Relaxed point defects in Ag2ZnSnTe4 (I-4)

Each is one defect in a periodic cell, named by the atoms that it adds and removes. Nearby atoms may have rearranged, and its site needn't be the most stable one. Unless it was free, the lattice is the bulk crystal's, which may come from another functional.

Ag in place of one Sn atom (Ag13Sn5Te24Zn6, charge -2, atomic moments summing to 0.7 μB), relaxed in r2SCAN:
48
Lattice="-9.6444 3.2148 -6.23 -3.2148 9.6444 6.23 3.2148 9.6444 -6.23" pbc="T T T"
Ag -6.331 9.579 -9.305
Sn -3.233 12.874 -9.326
Ag -6.467 16.06 -9.269
Te -7.976 11.247 -7.774
Te -4.809 7.939 -7.692
Te -1.574 11.291 -7.705
Te -4.876 14.4 -7.661
Te -7.996 17.775 -7.672
Zn -6.403 6.545 -6.241
Ag -3.291 9.648 -6.201
Zn -0.011 12.844 -6.228
Zn -6.578 12.888 -6.218
Ag -9.623 15.999 -6.248
Ag -9.62 22.468 -6.231
Te -4.898 4.843 -4.777
Te -1.525 7.974 -4.8
Te -1.572 14.412 -4.753
Te -8.025 7.973 -4.682
Te 1.558 11.29 -4.726
Te -4.931 11.358 -4.744
Te -7.97 14.439 -4.731
Te -4.889 17.711 -4.717
Te -7.942 20.811 -4.741
Ag -3.2 6.412 -3.197
Ag -9.629 12.915 -3.185
Sn -0.016 9.61 -3.121
Sn -6.45 9.679 -3.111
Ag -3.291 12.923 -3.087
Ag -6.436 16.073 -3.137
Sn -0.004 16.069 -3.117
Ag -3.268 19.237 -3.128
Te -4.743 8.093 -1.554
Te -1.667 4.755 -1.504
Te -1.689 11.21 -1.536
Te -8.088 11.264 -1.507
Te -11.186 14.535 -1.462
Te -4.826 14.556 -1.481
Te -1.669 17.599 -1.471
Ag -0.003 6.424 0.002
Ag -6.435 6.507 -0.003
Zn -9.495 9.623 0.029
Zn -3.221 9.648 -0.024
Ag -6.328 12.841 0.018
Zn -3.222 15.941 -0.032
Te -1.669 8.104 1.487
Te -4.755 11.142 1.546
Te -1.594 14.496 1.502
Sn -3.18 12.849 3.107

Zn in place of one Te atom (Ag12Sn6Te23Zn7, charge +2), relaxed in r2SCAN:
48
Lattice="-9.6444 3.2148 -6.23 -3.2148 9.6444 6.23 3.2148 9.6444 -6.23" pbc="T T T"
Ag -6.407 9.675 -9.384
Zn -5.42 14.249 -7.943
Te -1.572 11.33 -7.773
Te -4.869 8.019 -7.733
Te -8.013 11.272 -7.749
Te -8.007 17.719 -7.704
Zn -6.338 6.381 -6.288
Ag -3.197 9.698 -6.266
Ag -9.592 9.545 -6.162
Ag -9.564 22.44 -6.208
Zn -6.68 12.788 -6.1
Te -4.818 4.828 -4.785
Te -1.592 7.998 -4.768
Te -4.917 11.339 -4.797
Te -4.913 17.72 -4.763
Te -7.919 7.868 -4.706
Te 1.592 11.23 -4.742
Te -1.543 14.301 -4.737
Te -8.076 14.482 -4.719
Te -7.901 20.822 -4.725
Ag -3.198 6.379 -3.177
Ag -9.774 6.517 -3.204
Sn -6.469 3.319 -3.106
Sn -6.429 9.642 -3.125
Sn -0.058 9.637 -3.114
Ag -9.683 12.85 -3.107
Ag -3.278 12.828 -3.113
Sn -6.436 16.071 -3.088
Ag -3.232 19.235 -3.115
Te -4.706 8.092 -1.56
Te -1.639 4.776 -1.501
Te -8.085 11.211 -1.509
Te -1.682 11.211 -1.481
Te -11.204 14.522 -1.491
Te -4.773 14.52 -1.48
Te -1.647 17.632 -1.478
Zn -3.165 3.177 -0.071
Zn -9.616 9.635 -0.072
Zn -3.198 9.63 -0.001
Ag -6.361 12.789 -0.031
Ag -0.075 12.906 -0.001
Zn -3.227 16.096 -0.004
Ag -6.1 6.71 0.313
Te -1.641 8.056 1.468
Te -4.767 11.154 1.516
Te -1.683 14.562 1.497
Sn -3.237 6.421 3.078
Sn -3.208 12.855 3.099

Sn in place of one Te atom (Ag12Sn7Te23Zn6, charge -2), relaxed in r2SCAN:
48
Lattice="-9.6444 3.2148 -6.23 -3.2148 9.6444 6.23 3.2148 9.6444 -6.23" pbc="T T T"
Ag -6.433 9.671 -9.372
Sn -3.345 12.997 -9.192
Te -1.542 11.265 -7.832
Te -4.891 7.995 -7.705
Te -8.044 11.274 -7.714
Te -7.939 17.745 -7.658
Sn -4.983 14.63 -7.613
Zn -6.496 12.981 -6.358
Zn -0.081 12.77 -6.262
Zn -6.37 6.387 -6.191
Ag -3.223 9.725 -6.243
Ag -9.614 16.076 -6.199
Zn -6.388 19.28 -6.171
Ag -9.595 22.45 -6.179
Te -4.962 11.407 -4.855
Te -1.671 14.417 -4.907
Te -4.856 4.787 -4.753
Te -1.591 8.001 -4.757
Te -7.937 7.952 -4.738
Te 1.576 11.319 -4.747
Te -8.061 14.37 -4.662
Te -4.838 17.721 -4.7
Te -7.907 20.83 -4.704
Ag -3.214 6.375 -3.168
Ag -3.219 12.833 -3.222
Ag -9.665 6.494 -3.121
Sn -6.337 9.65 -3.144
Sn 0.009 9.644 -3.138
Sn -0.04 15.969 -3.122
Sn -6.459 16.074 -3.12
Ag -9.682 12.779 -3.042
Te -1.693 4.714 -1.487
Te -4.668 8.082 -1.499
Te -8.041 11.147 -1.469
Te -1.644 11.247 -1.533
Te -11.198 14.515 -1.453
Te -4.747 14.519 -1.534
Te -1.64 17.636 -1.466
Ag -6.442 6.51 -0.091
Ag -0.022 6.35 0.008
Zn -3.115 9.629 -0.017
Ag -6.366 12.826 -0.023
Zn -3.243 16.113 -0.025
Te -1.637 8.052 1.509
Te -4.693 11.168 1.463
Te -1.69 14.535 1.48
Ag -6.346 9.635 3.085
Sn -3.199 12.849 3.131

Sn in place of one Te atom (Ag12Sn7Te23Zn6, charge -1, atomic moments summing to 0.6 μB), relaxed in r2SCAN:
48
Lattice="-9.6444 3.2148 -6.23 -3.2148 9.6444 6.23 3.2148 9.6444 -6.23" pbc="T T T"
Ag -6.431 9.674 -9.368
Sn -3.338 12.995 -9.234
Te -1.561 11.29 -7.801
Te -4.88 7.992 -7.719
Te -8.042 11.267 -7.702
Te -7.986 17.743 -7.685
Sn -4.959 14.624 -7.585
Zn -0.04 12.782 -6.271
Zn -6.5 12.961 -6.341
Zn -6.352 6.374 -6.216
Ag -3.219 9.699 -6.248
Ag -9.629 16.066 -6.195
Zn -6.41 19.28 -6.192
Ag -9.613 22.451 -6.189
Te -1.603 14.421 -4.862
Te -4.841 4.79 -4.765
Te -1.579 8.001 -4.759
Te -4.957 11.359 -4.836
Te -7.91 7.95 -4.742
Te 1.581 11.3 -4.716
Te -8.056 14.374 -4.667
Te -4.863 17.719 -4.711
Te -7.919 20.832 -4.717
Ag -3.209 6.377 -3.169
Ag -3.222 12.839 -3.219
Ag -9.67 6.534 -3.136
Sn 0.001 9.629 -3.118
Sn -6.373 9.661 -3.132
Ag -9.691 12.793 -3.055
Sn -0.041 16.021 -3.126
Sn -6.455 16.062 -3.114
Te -1.679 4.725 -1.492
Te -4.673 8.115 -1.528
Te -8.059 11.156 -1.476
Te -1.645 11.241 -1.529
Te -11.209 14.515 -1.454
Te -4.746 14.511 -1.533
Te -1.651 17.623 -1.473
Ag -6.389 6.523 -0.081
Ag -0.013 6.343 0.021
Zn -3.131 9.646 -0.013
Ag -6.365 12.817 -0.031
Zn -3.243 16.088 -0.014
Te -1.648 8.043 1.5
Te -4.711 11.167 1.474
Te -1.679 14.536 1.486
Ag -6.375 9.637 3.097
Sn -3.198 12.85 3.122

Sn in place of one Ag atom (Ag11Sn7Te24Zn6, charge +3), relaxed in r2SCAN:
48
Lattice="-9.6444 3.2148 -6.23 -3.2148 9.6444 6.23 3.2148 9.6444 -6.23" pbc="T T T"
Ag -6.427 9.619 -9.357
Te -4.891 8.002 -7.696
Te -7.952 11.271 -7.703
Te -1.563 11.313 -7.703
Te -4.862 14.398 -7.712
Te -8.021 17.751 -7.694
Zn -6.395 6.33 -6.308
Ag -3.202 9.626 -6.24
Zn -6.535 12.838 -6.141
Te -4.815 4.901 -4.773
Te -7.953 7.999 -4.771
Te -1.518 8.007 -4.775
Te -4.886 11.282 -4.778
Te 1.524 11.259 -4.76
Te -1.593 14.384 -4.758
Te -8.01 14.437 -4.714
Te -4.857 17.713 -4.681
Te -7.983 20.809 -4.743
Sn -6.334 3.179 -3.227
Sn -9.657 6.435 -3.132
Ag -3.189 6.469 -3.15
Ag -9.662 12.871 -3.131
Ag -3.269 12.851 -3.138
Sn -6.444 16.066 -3.069
Sn -0.07 9.572 -2.992
Sn -6.392 9.719 -3.014
Te -1.632 4.8 -1.539
Te -4.747 8.081 -1.496
Te -8.122 11.239 -1.478
Te -1.707 11.221 -1.485
Te -11.226 14.498 -1.507
Te -4.765 14.51 -1.487
Te -1.661 17.609 -1.457
Zn -3.23 3.324 -0.088
Ag -0.033 6.439 -0.002
Ag -6.422 6.472 0.009
Zn -3.24 9.659 0.02
Ag -12.822 12.826 -0.008
Ag -6.399 12.844 -0.011
Ag -0.038 12.815 0.006
Zn -3.213 16.033 0.009
Zn -9.529 9.659 0.073
Te -1.653 8.112 1.473
Te -4.787 11.188 1.5
Te -1.639 14.523 1.48
Sn -3.291 6.498 3.022
Ag -6.412 9.648 3.131
Sn -3.206 12.85 3.082

Sn in place of one Ag atom (Ag11Sn7Te24Zn6, charge +1), relaxed in r2SCAN:
48
Lattice="-9.6444 3.2148 -6.23 -3.2148 9.6444 6.23 3.2148 9.6444 -6.23" pbc="T T T"
Ag -6.44 9.612 -9.345
Sn -6.372 16.106 -9.257
Te -4.853 7.973 -7.738
Te -1.503 11.238 -7.718
Te -8.008 11.276 -7.734
Te -4.709 14.184 -7.57
Te -8.183 17.911 -7.606
Zn -6.363 6.372 -6.286
Ag -3.213 9.628 -6.231
Zn -6.504 12.768 -6.167
Te -7.839 8.12 -4.902
Te 1.466 11.224 -4.805
Te -7.973 14.425 -4.755
Te -4.88 17.733 -4.79
Te -4.862 4.851 -4.741
Te -1.584 7.949 -4.742
Te -4.843 11.312 -4.733
Te -1.553 14.428 -4.735
Te -7.991 20.833 -4.711
Sn -6.347 3.123 -3.135
Ag -3.23 6.404 -3.12
Sn -0.061 9.598 -3.09
Sn -6.37 9.684 -3.081
Ag -9.635 12.891 -3.131
Ag -3.217 12.892 -3.12
Sn -6.403 16.081 -3.13
Te -1.668 4.762 -1.49
Te -4.743 8.086 -1.49
Te -8.094 11.213 -1.51
Te -1.688 11.202 -1.504
Te -11.202 14.523 -1.497
Te -4.767 14.526 -1.492
Te -1.72 17.686 -1.468
Zn -3.255 3.255 -0.041
Ag -6.394 6.458 -0.013
Ag -0.093 6.469 -0.013
Zn -9.622 9.704 0.024
Zn -3.22 9.661 0.006
Ag -12.806 12.835 -0.016
Ag -0.048 12.804 0.021
Ag -6.421 12.852 -0.024
Zn -3.221 16.066 0.009
Te -1.674 8.131 1.506
Te -4.771 11.207 1.473
Te -1.673 14.512 1.493
Ag -6.427 9.635 3.049
Sn -3.31 6.534 3.093
Sn -3.225 12.859 3.111

Sn in place of one Ag atom (Ag11Sn7Te24Zn6, charge +2, atomic moments summing to 0.7 μB), relaxed in r2SCAN:
48
Lattice="-9.6444 3.2148 -6.23 -3.2148 9.6444 6.23 3.2148 9.6444 -6.23" pbc="T T T"
Ag -6.436 9.617 -9.349
Sn -6.428 16.087 -9.328
Te -4.872 7.987 -7.72
Te -7.979 11.279 -7.719
Te -1.54 11.283 -7.707
Te -4.791 14.299 -7.642
Te -8.096 17.843 -7.642
Zn -6.379 6.349 -6.307
Ag -3.209 9.626 -6.236
Zn -6.521 12.81 -6.147
Te -4.838 4.877 -4.763
Te -1.555 7.974 -4.762
Te -7.886 8.055 -4.828
Te 1.479 11.222 -4.802
Te -4.866 11.298 -4.756
Te -7.995 14.434 -4.729
Te -1.57 14.403 -4.746
Te -4.864 17.724 -4.728
Te -7.983 20.82 -4.722
Sn -6.344 3.162 -3.178
Ag -3.213 6.443 -3.137
Ag -9.657 12.877 -3.132
Ag -3.243 12.869 -3.133
Sn -6.423 16.072 -3.097
Sn -0.071 9.583 -3.045
Sn -6.383 9.705 -3.045
Te -1.648 4.786 -1.516
Te -4.748 8.087 -1.492
Te -8.105 11.235 -1.494
Te -1.698 11.211 -1.495
Te -11.218 14.51 -1.503
Te -4.765 14.516 -1.491
Te -1.69 17.641 -1.462
Zn -3.241 3.291 -0.067
Ag -0.046 6.447 -0.005
Ag -6.407 6.464 0.001
Zn -3.226 9.657 0.014
Ag -12.81 12.82 -0.014
Ag -6.402 12.845 -0.014
Ag -0.041 12.812 0.005
Zn -3.217 16.046 0.01
Zn -9.562 9.69 0.057
Te -1.66 8.113 1.485
Te -4.775 11.192 1.491
Te -1.656 14.516 1.488
Sn -3.297 6.514 3.058
Ag -6.419 9.646 3.105
Sn -3.217 12.855 3.096

Zn in place of one Ag atom (Ag23Sn12Te48Zn13, charge +1), relaxed in r2SCAN:
96
Lattice="-9.6444 -9.6444 -6.23 9.6444 -9.6444 -6.23 6.4296 -6.4296 12.46" pbc="T T T"
Ag -0.005 -16.099 -9.372
Te 1.539 -17.703 -7.694
Te -1.555 -14.432 -7.745
Te 4.911 -14.373 -7.715
Zn -0.014 -19.266 -6.201
Ag -3.236 -16.05 -6.227
Ag 3.24 -16.044 -6.226
Zn -0.009 -12.873 -6.249
Zn 6.436 -12.852 -6.17
Ag -3.207 -9.645 -6.232
Ag 3.195 -9.646 -6.228
Te -1.552 -11.318 -4.752
Te -8.031 -11.236 -4.79
Te 8.027 -8.058 -4.793
Te 4.876 -17.737 -4.735
Te 1.54 -14.414 -4.744
Te 7.986 -14.435 -4.734
Te 4.855 -11.308 -4.732
Te -4.863 -7.984 -4.729
Te 1.539 -7.983 -4.734
Ag 3.193 -19.275 -3.121
Sn -0.006 -16.074 -3.112
Sn 6.421 -16.083 -3.093
Ag -3.223 -12.863 -3.136
Ag 3.194 -12.875 -3.106
Ag 9.629 -12.839 -3.144
Sn -0.001 -9.665 -3.117
Sn 6.439 -9.703 -3.1
Sn -6.447 -9.59 -3.096
Ag -3.203 -6.426 -3.091
Ag 3.224 -6.443 -3.127
Te 4.761 -20.93 -1.489
Te 1.657 -17.616 -1.48
Te 8.107 -17.627 -1.485
Te -1.672 -14.514 -1.5
Te 4.757 -14.517 -1.481
Te -4.796 -11.204 -1.522
Te 1.663 -11.203 -1.482
Te 8.111 -11.21 -1.464
Te -1.667 -8.12 -1.488
Te 4.794 -8.093 -1.514
Te 1.666 -4.788 -1.491
Ag 6.431 -19.276 0.007
Zn 3.194 -16.056 0.018
Zn 9.667 -16.073 0.004
Ag -0.004 -12.865 0.001
Ag 6.424 -12.87 0.014
Ag 12.838 -12.853 -0.016
Zn -3.236 -9.658 -0.004
Zn 3.233 -9.652 -0.014
Ag 0.003 -6.454 -0.005
Zn 3.2 -3.205 -0.046
Zn 0.001 0 -0.001
Te 8.086 -20.943 1.503
Te -1.643 -17.621 1.467
Te 4.756 -17.62 1.491
Te 11.217 -17.624 1.514
Te 1.636 -14.522 1.525
Te 8.096 -14.53 1.491
Te -1.684 -11.23 1.504
Te 4.763 -11.205 1.497
Te 11.184 -11.198 1.495
Te 1.669 -8.11 1.478
Te 8.064 -8.076 1.501
Te 4.722 -4.742 1.484
Sn 3.217 -19.298 3.106
Sn 9.644 -19.276 3.127
Ag -0.024 -16.085 3.142
Ag 6.419 -16.067 3.115
Ag 12.879 -16.063 3.139
Sn -3.276 -12.871 3.107
Sn 3.21 -12.863 3.128
Sn 9.63 -12.862 3.12
Ag -0.006 -9.655 3.108
Ag 6.418 -9.645 3.121
Sn 3.198 -6.433 3.108
Te 1.56 -17.737 4.736
Te 7.967 -17.733 4.739
Te 11.295 -14.42 4.744
Te 1.509 -11.342 4.744
Te 7.974 -11.304 4.743
Te 4.854 -7.989 4.739
Te 1.538 -4.862 4.712
Te -1.624 -14.461 4.794
Te 4.879 -14.4 4.758
Zn 12.868 -12.867 6.183
Zn 6.423 -12.84 6.249
Ag 3.186 -9.661 6.221
Ag 9.666 -9.67 6.225
Zn 6.425 -6.435 6.201
Zn -0.013 -12.874 6.285
Te 11.337 -11.342 7.716
Te 4.855 -4.891 7.694
Te 4.87 -11.274 7.752
Sn 6.479 -9.633 9.34
Te 4.833 -8.043 11.026

Sn in place of one Zn atom (Ag24Sn13Te48Zn11, charge +2), relaxed in r2SCAN:
96
Lattice="-9.6444 -9.6444 -6.23 9.6444 -9.6444 -6.23 6.4296 -6.4296 12.46" pbc="T T T"
Te -1.652 -17.631 -11.001
Ag -0.06 -16.013 -9.4
Te 1.627 -17.646 -7.832
Te -1.552 -14.393 -7.715
Te 4.877 -14.413 -7.733
Ag -3.251 -16.032 -6.278
Zn 6.44 -12.866 -6.25
Sn -0.001 -19.284 -6.225
Ag 3.26 -16.047 -6.19
Zn -0.012 -12.833 -6.226
Te 1.556 -14.402 -4.756
Te 4.864 -11.322 -4.761
Te -4.861 -7.96 -4.756
Te 4.905 -17.734 -4.745
Te -4.877 -14.408 -4.725
Te 7.976 -14.414 -4.743
Te -1.556 -11.297 -4.732
Te 1.557 -7.98 -4.732
Te 1.643 -20.919 -4.624
Ag 9.704 -12.912 -3.169
Sn -6.344 -9.716 -3.195
Sn 6.341 -9.569 -3.189
Ag 3.274 -19.221 -3.066
Sn 6.433 -16.066 -3.099
Ag -3.208 -12.857 -3.125
Ag 3.208 -12.844 -3.113
Sn 0.005 -9.643 -3.112
Ag -3.205 -6.433 -3.111
Ag 3.205 -6.413 -3.116
Sn 0.069 -15.989 -3.029
Te 8.016 -11.285 -1.597
Te 4.766 -20.951 -1.489
Te 1.67 -17.626 -1.454
Te 8.094 -17.623 -1.482
Te -1.68 -14.497 -1.468
Te 4.752 -14.509 -1.498
Te -4.743 -11.196 -1.472
Te 1.661 -11.199 -1.487
Te -1.656 -8.087 -1.495
Te 4.739 -8.083 -1.472
Te 1.653 -4.771 -1.488
Zn 3.203 -22.482 0.001
Ag -0.007 -19.276 0.034
Ag 6.432 -19.285 -0.002
Zn 9.664 -16.092 0.003
Zn 3.219 -16.05 0.032
Ag -6.394 -12.888 -0.048
Ag 0.006 -12.847 0.011
Zn -3.174 -9.637 0.004
Zn 3.181 -9.644 0.014
Ag 0.001 -6.432 -0.005
Zn 3.228 -3.238 -0.028
Ag 6.383 -12.886 0.051
Te 8.102 -20.953 1.48
Te 4.768 -17.631 1.492
Te 11.203 -17.632 1.496
Te -4.77 -14.512 1.5
Te 1.653 -14.514 1.505
Te 8.087 -14.536 1.474
Te -1.654 -11.196 1.497
Te 4.743 -11.193 1.494
Te 1.649 -8.085 1.499
Te 1.665 -1.669 1.457
Te 7.997 -8.005 1.603
Sn 3.206 -19.278 3.115
Sn 9.636 -19.281 3.116
Ag -0.004 -16.076 3.117
Ag 6.415 -16.073 3.12
Ag 12.867 -16.081 3.105
Sn -3.21 -12.853 3.116
Sn 3.21 -12.867 3.133
Ag -0.002 -9.642 3.126
Sn 3.215 -6.437 3.112
Sn 9.563 -12.933 3.198
Ag 6.368 -9.698 3.17
Te 1.55 -17.732 4.742
Te 7.974 -17.729 4.74
Te -1.552 -14.41 4.733
Te 11.328 -14.424 4.745
Te 1.556 -11.297 4.74
Te 1.555 -4.885 4.745
Te 4.883 -14.406 4.751
Te 7.972 -11.291 4.78
Te 4.878 -7.968 4.751
Ag 3.219 -16.075 6.223
Ag 9.633 -16.072 6.227
Zn -0.001 -12.854 6.205
Ag 3.217 -9.64 6.23
Zn 6.426 -6.426 6.249
Zn 6.41 -12.863 6.266
Te 4.866 -11.298 7.727
Te 11.304 -11.304 7.729
Te 7.973 -7.974 7.732
Sn 6.427 -9.649 9.347
Te 4.764 -8.092 10.963
Ag 6.438 -6.437 12.425

One Ag vacancy (Ag23Sn12Te48Zn12, charge -1), relaxed in r2SCAN:
95
Lattice="-9.6444 -9.6444 -6.23 9.6444 -9.6444 -6.23 6.4296 -6.4296 12.46" pbc="T T T"
Ag -0.066 -16.166 -9.452
Te 1.558 -17.742 -7.753
Te -1.529 -14.438 -7.765
Te 4.901 -14.384 -7.712
Zn 0.013 -19.299 -6.256
Ag 3.224 -16.084 -6.266
Zn 0.007 -12.884 -6.254
Zn 6.476 -12.79 -6.275
Ag -3.2 -16.068 -6.242
Te -8.059 -11.139 -4.893
Te 8.076 -8.162 -4.902
Te -1.54 -17.745 -4.751
Te -1.548 -11.32 -4.759
Te 1.559 -20.841 -4.743
Te 4.889 -17.726 -4.745
Te 1.557 -14.432 -4.747
Te 7.977 -14.395 -4.735
Te 4.884 -11.309 -4.731
Te -4.882 -7.989 -4.731
Te 1.559 -7.996 -4.745
Ag 9.724 -12.772 -3.211
Sn -6.452 -9.691 -3.157
Sn 6.466 -9.611 -3.163
Ag 3.224 -19.282 -3.12
Sn -0.002 -16.082 -3.113
Sn 6.439 -16.065 -3.11
Ag -3.211 -12.865 -3.119
Ag 3.222 -12.868 -3.129
Sn 0 -9.659 -3.123
Ag -3.228 -6.432 -3.118
Ag 3.224 -6.423 -3.126
Te 4.764 -20.95 -1.502
Te 1.67 -17.623 -1.485
Te 8.101 -17.619 -1.474
Te -1.663 -14.531 -1.484
Te 4.761 -14.521 -1.479
Te -4.776 -11.205 -1.493
Te 1.669 -11.205 -1.492
Te 8.099 -11.198 -1.519
Te -1.661 -8.101 -1.495
Te 4.784 -8.094 -1.509
Te 1.671 -4.773 -1.497
Ag 0.012 -19.285 0.022
Ag 6.435 -19.3 0.002
Zn 3.199 -16.06 0.023
Zn 9.68 -16.067 0
Ag 0.006 -12.866 0.011
Ag 6.45 -12.853 -0.015
Zn -3.216 -9.654 -0.005
Zn 3.234 -9.646 -0.011
Ag -0.006 -6.423 0.004
Zn 3.292 -22.545 0.054
Zn 3.149 -3.189 0.068
Te 1.693 -20.968 1.479
Te 8.105 -20.971 1.484
Te 4.76 -17.631 1.493
Te 11.228 -17.609 1.52
Te -4.759 -14.527 1.52
Te 1.636 -14.536 1.539
Te 8.112 -14.515 1.487
Te -1.671 -11.207 1.501
Te 4.771 -11.209 1.49
Te 1.673 -8.099 1.493
Te 4.758 -4.766 1.483
Sn 3.204 -19.292 3.125
Sn 9.655 -19.299 3.101
Ag 6.441 -16.073 3.102
Sn 3.21 -12.859 3.126
Sn 9.667 -12.863 3.125
Ag -0.003 -9.648 3.124
Ag 6.441 -9.647 3.114
Sn 3.225 -6.431 3.118
Ag 12.956 -16.16 3.211
Ag -0.097 -16.002 3.218
Sn -3.18 -12.888 3.163
Te 1.526 -17.755 4.744
Te 7.992 -17.743 4.729
Te 4.887 -14.41 4.743
Te 11.341 -14.407 4.74
Te 7.997 -11.305 4.745
Te 4.883 -7.986 4.749
Te 1.548 -4.853 4.703
Te 1.534 -11.33 4.752
Te -1.732 -14.499 4.899
Ag 3.197 -16.083 6.217
Ag 9.666 -16.075 6.215
Zn -0.043 -12.938 6.176
Zn 6.439 -12.852 6.238
Ag 3.207 -9.653 6.236
Ag 3.225 -3.237 6.245
Zn 6.437 -6.441 6.264
Te 4.884 -11.305 7.734
Te 7.987 -7.996 7.754
Sn 6.396 -9.626 9.395
Te 4.946 -8.012 11.126
